Relaxed surfaces of Zr3C2O2 (R-3m)

Miller indices refer to the conventional cell with roughly a = 3.4 Å, c = 26.7 Å. A slab's termination, or an adsorbate's site, needn't be the most stable one. Unless it was free, the lattice is the bulk crystal's, which may come from another functional.

A (0001) slab (4 C, 4 O and 6 Zr atoms), relaxed in r2SCAN:
14
Lattice="3.3863 0 0 -1.6931 2.9326 0 0 0 30.8632" pbc="T T F"
O 0 0 7.455
Zr 1.693 0.978 8.322
C 0 1.955 9.717
Zr 0 0 11.068
C 1.693 0.978 12.419
Zr 0 1.955 13.819
O 0 0 14.637
O 0 1.955 16.226
Zr 0 0 17.044
C 1.693 0.978 18.444
Zr 0 1.955 19.795
C 0 0 21.146
Zr 1.693 0.978 22.541
O 0 1.955 23.408
